Relaxed structures: Pnnm OsAs2(010) on I-42d CuInS2(101)

4 cells of OsAs2(010) on 2 of CuInS2(101), with [100] along [010]; the film is strained by +2.3% and +1.6% in the plane and −0.5% along its normal. The learned potential PET-MAD placed the film on the substrate, for up to three pairs of terminations. DFT then relaxed up to 6 Å on each side of the interface, with the rest of the substrate held and the rest of the film rigid, and the same atoms of each slab alone.

The interface (64 As, 20 Cu, 20 In, 32 Os and 40 S atoms), relaxed in r2SCAN+rVV10:
176
Lattice="5.4971 0 0 0 12.3887 0 0 0 61.44" pbc="T T F"
S 1.465 2.058 6.736
S 4.213 8.253 6.736
Cu 5.491 0.662 7.373
Cu 2.743 6.857 7.373
Cu 0.31 3.42 8.024
Cu 3.058 9.614 8.024
S 1.242 5.568 8.203
S 3.99 11.762 8.203
In 2.645 1.441 8.784
In 5.393 7.635 8.784
S 4.224 3.237 9.568
S 1.476 9.432 9.568
In 2.75 5.154 10.152
In 0.001 11.348 10.152
S 1.394 0.859 10.892
S 4.143 7.053 10.892
Cu 0.013 2.629 11.374
Cu 2.761 8.823 11.374
S 1.215 4.486 11.986
S 3.963 10.68 11.986
Cu 2.748 0.145 12.602
Cu 0 6.339 12.602
S 4.123 1.927 13.075
S 1.374 8.122 13.075
In 2.748 3.852 13.833
In 0 10.046 13.833
S 4.282 5.705 14.449
S 1.534 11.899 14.449
In 0 1.364 15.065
In 2.748 7.559 15.065
S 1.374 3.289 15.824
S 4.123 9.483 15.824
Cu 0 5.071 16.297
Cu 2.748 11.266 16.297
S 3.963 0.73 16.912
S 1.215 6.925 16.912
Cu 2.748 2.584 17.528
Cu 0 8.778 17.528
S 4.123 4.367 18.001
S 1.374 10.561 18.001
In 0 0.097 18.76
In 2.748 6.291 18.76
S 1.534 1.95 19.375
S 4.282 8.144 19.375
In 0 3.803 19.991
In 2.748 9.998 19.991
S 1.374 5.728 20.75
S 4.123 11.922 20.75
Cu 2.748 1.316 21.223
Cu 0 7.51 21.223
S 3.963 3.17 21.839
S 1.215 9.364 21.839
Cu 2.748 5.023 22.454
Cu 0 11.217 22.454
S 1.374 0.611 22.927
S 4.123 6.806 22.927
In 0 2.536 23.686
In 2.748 8.73 23.686
S 1.534 4.389 24.302
S 4.282 10.584 24.302
In 2.748 0.048 24.918
In 0 6.243 24.918
S 3.987 2.045 25.609
S 1.539 8.013 25.753
Cu 0.198 9.804 25.901
Cu 2.699 3.917 26.274
S 1.212 11.712 26.652
S 4.048 5.633 26.976
Cu 5.446 1.137 27.068
S 1.137 2.958 27.631
S 4.234 9.337 27.596
Cu 2.924 7.458 27.773
In 3.027 11.338 28.326
S 4.329 0.904 29.087
In 5.233 4.695 29.091
In 0.253 9.334 29.494
In 2.021 2.173 29.822
S 1.935 7.708 29.861
S 2.142 4.783 30.043
S 1.479 11.407 30.22
As 4.438 6.389 31.467
As 4.362 0.3 31.566
As 4.454 3.39 31.574
As 4.373 9.524 31.651
Os 2.666 7.939 32.312
Os 2.625 11.135 32.324
Os 2.669 1.824 32.4
Os 2.669 4.887 32.395
As 0.818 6.429 33.115
As 0.925 0.309 33.197
As 0.855 3.38 33.171
As 0.851 9.515 33.163
As 3.58 1.826 34.63
As 3.568 4.906 34.615
As 3.562 7.976 34.562
As 3.575 11.083 34.586
Os 5.364 0.256 35.394
Os 5.377 3.351 35.428
Os 5.372 6.457 35.408
Os 5.378 9.546 35.404
As 1.661 1.81 36.246
As 1.666 4.909 36.238
As 1.668 7.99 36.219
As 1.664 11.085 36.224
As 4.418 0.266 37.67
As 4.418 3.363 37.67
As 4.418 6.46 37.67
As 4.418 9.557 37.67
Os 2.63 1.794 38.491
Os 2.63 4.891 38.491
Os 2.63 7.988 38.491
Os 2.63 11.085 38.491
As 0.841 0.234 39.304
As 0.841 3.331 39.304
As 0.841 6.428 39.304
As 0.841 9.525 39.304
As 3.593 1.781 40.755
As 3.593 4.878 40.755
As 3.593 7.976 40.755
As 3.593 11.073 40.755
Os 5.381 0.241 41.571
Os 5.381 3.338 41.571
Os 5.381 6.435 41.571
Os 5.381 9.533 41.571
As 1.674 1.808 42.389
As 1.674 4.906 42.389
As 1.674 8.003 42.389
As 1.674 11.1 42.389
As 4.418 0.266 43.836
As 4.418 3.363 43.836
As 4.418 6.46 43.836
As 4.418 9.557 43.836
Os 2.63 1.794 44.656
Os 2.63 4.891 44.656
Os 2.63 7.988 44.656
Os 2.63 11.085 44.656
As 0.841 0.234 45.47
As 0.841 3.331 45.47
As 0.841 6.428 45.47
As 0.841 9.525 45.47
As 3.593 1.781 46.921
As 3.593 4.878 46.921
As 3.593 7.976 46.921
As 3.593 11.073 46.921
Os 5.381 0.241 47.736
Os 5.381 3.338 47.736
Os 5.381 6.435 47.736
Os 5.381 9.533 47.736
As 1.674 1.808 48.554
As 1.674 4.906 48.554
As 1.674 8.003 48.554
As 1.674 11.1 48.554
As 4.388 0.245 49.984
As 4.388 3.343 49.984
As 4.388 6.44 49.984
As 4.388 9.537 49.984
Os 2.636 1.795 50.809
Os 2.636 4.892 50.809
Os 2.636 7.99 50.809
Os 2.636 11.087 50.809
As 0.832 0.247 51.599
As 0.832 3.345 51.599
As 0.832 6.442 51.599
As 0.832 9.539 51.599
As 3.622 1.798 53.099
As 3.622 4.895 53.099
As 3.622 7.992 53.099
As 3.622 11.09 53.099
Os 5.47 0.25 53.766
Os 5.47 3.347 53.766
Os 5.47 6.444 53.766
Os 5.47 9.541 53.766
As 1.64 1.798 54.743
As 1.64 4.895 54.743
As 1.64 7.992 54.743
As 1.64 11.089 54.743

The strained slab of Pnnm OsAs2(010) alone (64 As and 32 Os atoms), relaxed in r2SCAN+rVV10:
96
Lattice="5.4971 0 0 0 12.3887 0 0 0 38.4" pbc="T T F"
As 4.34 0.232 7.548
As 4.34 3.329 7.548
As 4.34 6.426 7.548
As 4.34 9.523 7.548
Os 2.667 1.78 8.555
Os 2.667 4.877 8.555
Os 2.667 7.974 8.555
Os 2.667 11.072 8.555
As 0.801 0.232 9.202
As 0.801 3.329 9.202
As 0.801 6.426 9.202
As 0.801 9.523 9.202
As 3.552 1.78 10.7
As 3.552 4.878 10.7
As 3.552 7.975 10.7
As 3.552 11.072 10.7
Os 5.348 0.233 11.5
Os 5.348 3.33 11.5
Os 5.348 6.427 11.5
Os 5.348 9.524 11.5
As 1.622 1.78 12.322
As 1.622 4.877 12.322
As 1.622 7.974 12.322
As 1.622 11.071 12.322
As 4.392 0.243 13.757
As 4.392 3.34 13.757
As 4.392 6.437 13.757
As 4.392 9.534 13.757
Os 2.604 1.771 14.577
Os 2.604 4.868 14.577
Os 2.604 7.965 14.577
Os 2.604 11.062 14.577
As 0.814 0.21 15.39
As 0.814 3.308 15.39
As 0.814 6.405 15.39
As 0.814 9.502 15.39
As 3.566 1.758 16.842
As 3.566 4.855 16.842
As 3.566 7.952 16.842
As 3.566 11.05 16.842
Os 5.355 0.218 17.657
Os 5.355 3.315 17.657
Os 5.355 6.412 17.657
Os 5.355 9.509 17.657
As 1.647 1.785 18.475
As 1.647 4.882 18.475
As 1.647 7.98 18.475
As 1.647 11.077 18.475
As 4.392 0.243 19.922
As 4.392 3.34 19.922
As 4.392 6.437 19.922
As 4.392 9.534 19.922
Os 2.604 1.771 20.742
Os 2.604 4.868 20.742
Os 2.604 7.965 20.742
Os 2.604 11.062 20.742
As 0.814 0.21 21.556
As 0.814 3.308 21.556
As 0.814 6.405 21.556
As 0.814 9.502 21.556
As 3.566 1.758 23.007
As 3.566 4.855 23.007
As 3.566 7.952 23.007
As 3.566 11.05 23.007
Os 5.355 0.218 23.822
Os 5.355 3.315 23.822
Os 5.355 6.412 23.822
Os 5.355 9.509 23.822
As 1.647 1.785 24.64
As 1.647 4.882 24.64
As 1.647 7.98 24.64
As 1.647 11.077 24.64
As 4.362 0.222 26.07
As 4.362 3.319 26.07
As 4.362 6.417 26.07
As 4.362 9.514 26.07
Os 2.61 1.772 26.896
Os 2.61 4.869 26.896
Os 2.61 7.966 26.896
Os 2.61 11.064 26.896
As 0.806 0.224 27.685
As 0.806 3.321 27.685
As 0.806 6.419 27.685
As 0.806 9.516 27.685
As 3.596 1.775 29.186
As 3.596 4.872 29.186
As 3.596 7.969 29.186
As 3.596 11.066 29.186
Os 5.444 0.227 29.852
Os 5.444 3.324 29.852
Os 5.444 6.421 29.852
Os 5.444 9.518 29.852
As 1.614 1.775 30.829
As 1.614 4.872 30.829
As 1.614 7.969 30.829
As 1.614 11.066 30.829

The interface (64 As, 20 Cu, 20 In, 32 Os and 40 S atoms), relaxed in r2SCAN+rVV10:
176
Lattice="5.4971 0 0 0 12.3887 0 0 0 64" pbc="T T F"
S 1.353 5.666 7.779
S 4.101 11.86 7.779
S 4.359 3.288 8.979
S 1.611 9.483 8.979
In 3.139 1.217 9.063
In 0.39 7.411 9.063
In 2.766 5.019 9.644
In 0.017 11.214 9.644
S 1.266 0.827 10.561
S 4.014 7.021 10.561
Cu 5.394 2.672 10.919
Cu 2.646 8.867 10.919
S 1.237 4.461 11.563
S 3.985 10.655 11.563
Cu 2.767 0.115 12.165
Cu 0.018 6.309 12.165
S 4.109 1.922 12.675
S 1.361 8.117 12.675
In 2.748 3.852 13.423
In 0 10.046 13.423
S 4.282 5.705 14.039
S 1.534 11.899 14.039
In 0 1.364 14.654
In 2.748 7.559 14.654
S 1.374 3.289 15.413
S 4.123 9.483 15.413
Cu 0 5.071 15.886
Cu 2.748 11.266 15.886
S 3.963 0.73 16.502
S 1.215 6.925 16.502
Cu 2.748 2.584 17.117
Cu 0 8.778 17.117
S 4.123 4.367 17.59
S 1.374 10.561 17.59
In 0 0.097 18.349
In 2.748 6.291 18.349
S 1.534 1.95 18.965
S 4.282 8.144 18.965
In 0 3.803 19.581
In 2.748 9.998 19.581
S 1.374 5.728 20.339
S 4.123 11.922 20.339
Cu 2.748 1.316 20.812
Cu 0 7.51 20.812
S 3.963 3.17 21.428
S 1.215 9.364 21.428
Cu 2.748 5.023 22.044
Cu 0 11.217 22.044
S 1.374 0.611 22.517
S 4.123 6.806 22.517
In 0 2.536 23.275
In 2.748 8.73 23.275
S 1.534 4.389 23.891
S 4.282 10.584 23.891
In 2.748 0.048 24.507
In 0 6.243 24.507
S 4.123 1.972 25.266
S 1.374 8.167 25.266
Cu 2.748 3.755 25.738
Cu 0 9.95 25.738
S 3.963 5.609 26.354
S 1.215 11.803 26.354
Cu 5.494 1.275 27.012
Cu 2.74 7.458 26.977
S 1.399 3.054 27.453
S 4.176 9.175 27.469
In 2.874 11.171 28.064
In 0.012 4.985 28.209
S 1.487 6.872 28.81
S 4.353 0.601 28.934
In 2.904 2.549 29.416
In 5.352 8.595 29.625
S 1.338 10.638 29.9
S 3.962 4.649 30.172
Cu 0.323 0.117 30.733
Cu 2.277 6.204 30.883
S 1.099 2.238 31.042
Cu 2.369 9.237 31.214
Cu 0.34 4.357 31.372
S 3.927 7.758 31.496
As 1.071 6.014 32.947
As 0.91 11.951 33.033
As 1.023 9.052 33.115
As 0.744 2.724 33.416
Os 4.765 7.516 33.833
Os 4.749 4.673 33.898
Os 4.695 0.887 34.007
Os 4.715 10.451 34.017
As 3.098 2.796 34.551
As 2.895 5.972 34.648
As 2.898 8.952 34.71
As 2.849 11.96 34.684
As 0.086 1.188 36.147
As 0.111 4.382 36.081
As 0.115 7.436 36.092
As 0.095 10.477 36.171
Os 1.905 2.787 36.862
Os 1.905 5.907 36.912
Os 1.886 12.035 36.938
Os 1.908 8.95 36.953
As 3.651 1.227 37.746
As 3.667 4.33 37.721
As 3.705 7.419 37.737
As 3.665 10.508 37.767
As 0.949 2.787 39.174
As 0.949 5.884 39.174
As 0.949 8.981 39.174
As 0.949 12.078 39.174
Os 4.658 1.218 39.995
Os 4.658 4.315 39.995
Os 4.658 7.412 39.995
Os 4.658 10.509 39.995
As 2.869 2.755 40.808
As 2.869 5.852 40.808
As 2.869 8.949 40.808
As 2.869 12.046 40.808
As 0.124 1.205 42.259
As 0.124 4.302 42.259
As 0.124 7.399 42.259
As 0.124 10.497 42.259
Os 1.912 2.762 43.075
Os 1.912 5.859 43.075
Os 1.912 8.956 43.075
Os 1.912 12.053 43.075
As 3.702 1.232 43.893
As 3.702 4.33 43.893
As 3.702 7.427 43.893
As 3.702 10.524 43.893
As 0.949 2.787 45.34
As 0.949 5.884 45.34
As 0.949 8.981 45.34
As 0.949 12.078 45.34
Os 4.658 1.218 46.16
Os 4.658 4.315 46.16
Os 4.658 7.412 46.16
Os 4.658 10.509 46.16
As 2.869 2.755 46.974
As 2.869 5.852 46.974
As 2.869 8.949 46.974
As 2.869 12.046 46.974
As 0.124 1.205 48.425
As 0.124 4.302 48.425
As 0.124 7.399 48.425
As 0.124 10.497 48.425
Os 1.912 2.762 49.24
Os 1.912 5.859 49.24
Os 1.912 8.956 49.24
Os 1.912 12.053 49.24
As 3.702 1.232 50.058
As 3.702 4.33 50.058
As 3.702 7.427 50.058
As 3.702 10.524 50.058
As 0.919 2.767 51.488
As 0.919 5.864 51.488
As 0.919 8.961 51.488
As 0.919 12.058 51.488
Os 4.665 1.219 52.313
Os 4.665 4.316 52.313
Os 4.665 7.413 52.313
Os 4.665 10.511 52.313
As 2.86 2.768 53.102
As 2.86 5.866 53.102
As 2.86 8.963 53.102
As 2.86 12.06 53.102
As 0.153 1.222 54.603
As 0.153 4.319 54.603
As 0.153 7.416 54.603
As 0.153 10.513 54.603
Os 2.001 2.771 55.27
Os 2.001 5.868 55.27
Os 2.001 8.965 55.27
Os 2.001 12.062 55.27
As 3.668 1.222 56.247
As 3.668 4.319 56.247
As 3.668 7.416 56.247
As 3.668 10.513 56.247
